Relaxed structures: CaMn2NAs

One point defect at a time was put into CaMn2NAs: N vacancy; As vacancy; B interstitial. The perfect cell has 30 atoms. Its lattice was held, and the atoms relaxed.

CaMn2NAs (Cmcm), spin-polarized, relaxed in r2SCAN:
{"group": "Cmcm", "cell": {"a": 3.763, "b": 11.662, "c": 7.258}, "sites": [["As", "4c", 0, 0.263, 0.75], ["Ca", "4c", 0, 0.4665, 0.25], ["Mn", "8f", 0, 0.1573, 0.0529], ["N", "4a", 0, 0, 0]]}

A neutral N vacancy in CaMn2NAs (Cmcm), 30-atom cell, spin-polarized, relaxed in r2SCAN:
29
Lattice="0 0 -7.2581 5.6445 -5.8312 0 -5.6445 -5.8312 0" pbc="T T T"
Mn 0 -10.046 -6.858
Mn -1.86 -3.995 -6.871
Mn 1.86 -3.995 -6.871
As -1.872 -8.927 -5.458
As 1.872 -8.927 -5.458
Ca 0 -6.21 -5.451
As 0 -2.945 -5.479
Ca -3.616 -6.257 -5.348
Ca 3.616 -6.257 -5.348
Mn 0 -9.862 -4.046
Mn -1.826 -3.965 -4.024
Mn 1.826 -3.965 -4.024
N -1.836 -5.831 -3.629
N 1.836 -5.831 -3.629
N 0 0 -3.629
Mn -1.826 -7.697 -3.235
Mn 1.826 -7.697 -3.235
Mn 0 -1.801 -3.212
Ca -3.617 -5.405 -1.91
Ca 3.617 -5.405 -1.91
As 0 -8.718 -1.779
Ca 0 -5.452 -1.807
As -1.872 -2.735 -1.799
As 1.872 -2.735 -1.799
Mn -1.859 -7.667 -0.387
Mn 1.859 -7.667 -0.387
Mn 0 -1.617 -0.4
N -1.856 -5.831 0
N 1.856 -5.831 0

A neutral N vacancy in CaMn2NAs (Cmcm), 30-atom cell, spin-polarized, relaxed in PBEsol:
29
Lattice="0 0 -7.0273 5.5142 -5.3167 0 -5.5142 -5.3167 0" pbc="T T T"
Mn -1.818 -3.586 -6.655
Mn 1.818 -3.586 -6.655
Mn 0 -8.834 -6.625
As -1.873 -8.151 -5.266
As 1.873 -8.151 -5.266
Ca 0 -5.732 -5.274
Ca -3.617 -5.753 -5.226
Ca 3.617 -5.753 -5.226
As 0 -2.777 -5.242
Mn 0 -8.92 -3.947
Mn -1.81 -3.57 -3.877
Mn 1.81 -3.57 -3.877
N 0 -10.63 -3.514
N -1.811 -5.314 -3.515
N 1.811 -5.314 -3.515
Mn -1.811 -7.056 -3.149
Mn 1.811 -7.056 -3.149
Mn 0 -1.707 -3.079
As 0 -7.854 -1.784
Ca -3.616 -4.88 -1.805
Ca 0 -4.902 -1.754
Ca 3.616 -4.88 -1.805
As -1.872 -2.485 -1.758
As 1.872 -2.485 -1.758
Mn -1.82 -7.056 -0.372
Mn 1.82 -7.056 -0.372
Mn 0 -1.798 -0.402
N -1.827 -5.322 -0.001
N 1.827 -5.322 -0.001

A neutral As vacancy in CaMn2NAs (Cmcm), 30-atom cell, spin-polarized, relaxed in r2SCAN:
29
Lattice="0 0 -7.2581 5.6445 -5.8312 0 -5.6445 -5.8312 0" pbc="T T T"
N -5.617 -5.82 -7.255
N -1.909 -5.82 -7.255
N 1.881 -5.888 -7.188
Mn 0.19 -9.815 -6.817
Mn -2.072 -3.984 -6.817
Mn 1.881 -4.028 -6.841
As -1.792 -8.908 -5.432
Ca -3.763 -6.311 -5.443
Ca -0.06 -6.185 -5.436
Ca 3.823 -6.185 -5.436
As -0.089 -3.077 -5.432
Mn 0.236 -9.78 -4.08
Mn -2.118 -3.949 -4.08
Mn 1.881 -4.028 -4.029
N 1.881 -5.876 -3.663
N -5.582 -5.792 -3.651
N -1.944 -5.792 -3.651
Mn 1.881 -7.735 -3.355
Mn -1.88 -7.641 -3.245
Mn -0.001 -1.81 -3.245
As -0.006 -8.567 -1.806
Ca -3.763 -5.428 -1.828
Ca -0.051 -5.422 -1.82
Ca 3.814 -5.422 -1.82
As 1.881 -2.793 -1.812
As -1.875 -2.735 -1.806
Mn -1.88 -7.666 -0.373
Mn -0.002 -1.835 -0.373
Mn 1.881 -7.711 -0.326

A neutral As vacancy in CaMn2NAs (Cmcm), 30-atom cell, spin-polarized, relaxed in PBEsol (doubtful):
{"group": "Amm2", "cell": {"a": 7.027, "b": 11.028, "c": 10.633}, "sites": [["As", "2a", 0, 0, 0.0691], ["As", "4d", 0, 0.1683, 0.5654], ["As", "4e", 0.5, 0.1712, 0.0976], ["Ca", "2a", 0, 0, 0.7929], ["Ca", "2b", 0.5, 0, 0.8735], ["Ca", "4d", 0, 0.1677, 0.2931], ["Ca", "4e", 0.5, 0.1682, 0.3721], ["Mn", "4c", 0.21, 0, 0.5057], ["Mn", "4c", 0.3066, 0, 0.1724], ["Mn", "8f", 0.1992, 0.1659, 0.9957], ["Mn", "8f", 0.3109, 0.1544, 0.6668], ["N", "4c", 0.2574, 0, 0.3388], ["N", "8f", 0.2527, 0.1615, 0.8312]]}

A neutral B interstitial in CaMn2NAs (Cmcm), 30-atom cell, spin-polarized, relaxed in r2SCAN:
31
Lattice="0 0 -7.2581 5.6445 -5.8312 0 -5.6445 -5.8312 0" pbc="T T T"
N 1.905 -5.852 -7.229
N 5.621 -5.852 -7.229
Mn 0.027 -9.849 -6.872
Mn -1.881 -4.008 -6.888
Mn 1.855 -4.018 -6.872
As -1.881 -8.79 -5.579
Ca -3.749 -6.237 -5.463
Ca -0.014 -6.237 -5.463
As 1.88 -8.929 -5.437
Ca 3.763 -6.241 -5.414
As 0.002 -3.098 -5.437
Mn -1.881 -4.005 -4.014
Mn 0.061 -9.976 -3.948
Mn 1.82 -4.145 -3.948
B 3.763 -3.904 -3.806
N -5.479 -5.919 -3.63
N 1.716 -5.919 -3.63
N -1.881 -5.836 -3.625
Mn -1.881 -7.674 -3.296
Mn 1.853 -7.734 -3.242
Mn 0.028 -1.903 -3.242
As 0.021 -8.627 -1.815
Ca -3.732 -5.479 -1.82
Ca -0.031 -5.479 -1.82
As -1.881 -2.763 -1.825
As 1.861 -2.796 -1.815
Ca 3.763 -5.489 -1.744
Mn -1.881 -7.661 -0.489
Mn 1.893 -7.688 -0.358
Mn -0.012 -1.856 -0.358
N -1.881 -5.842 -0.041

A neutral B interstitial in CaMn2NAs (Cmcm), 30-atom cell, spin-polarized, relaxed in PBEsol (doubtful):
31
Lattice="0 0 -7.0273 5.5142 -5.3167 0 -5.5142 -5.3167 0" pbc="T T T"
N 1.825 -5.352 -7.014
N 0.013 -0.035 -7.014
Mn 0.028 -8.934 -6.661
Mn -1.838 -3.579 -6.656
Mn 1.81 -3.617 -6.661
As -1.838 -8.079 -5.459
As 1.818 -8.168 -5.256
Ca -3.664 -5.76 -5.294
Ca -0.012 -5.76 -5.294
As 0.021 -2.851 -5.256
Ca 3.676 -5.769 -5.24
Mn -1.838 -3.549 -3.922
Mn 0.008 -9.035 -3.836
Mn 1.83 -3.718 -3.836
B 3.676 -3.647 -3.659
N -1.838 -5.253 -3.556
N -5.38 -5.414 -3.498
N 1.704 -5.414 -3.498
Mn -1.838 -6.975 -3.152
Mn 1.802 -7.108 -3.127
Mn 0.036 -1.791 -3.127
Ca -3.66 -4.906 -1.755
Ca -0.016 -4.906 -1.755
As -1.838 -2.497 -1.782
As 0.01 -7.843 -1.747
As 1.828 -2.526 -1.747
Ca 3.676 -4.975 -1.615
Mn -1.838 -7.013 -0.471
Mn 1.849 -7.086 -0.357
Mn -0.011 -1.769 -0.357
N -1.838 -5.298 -0.047
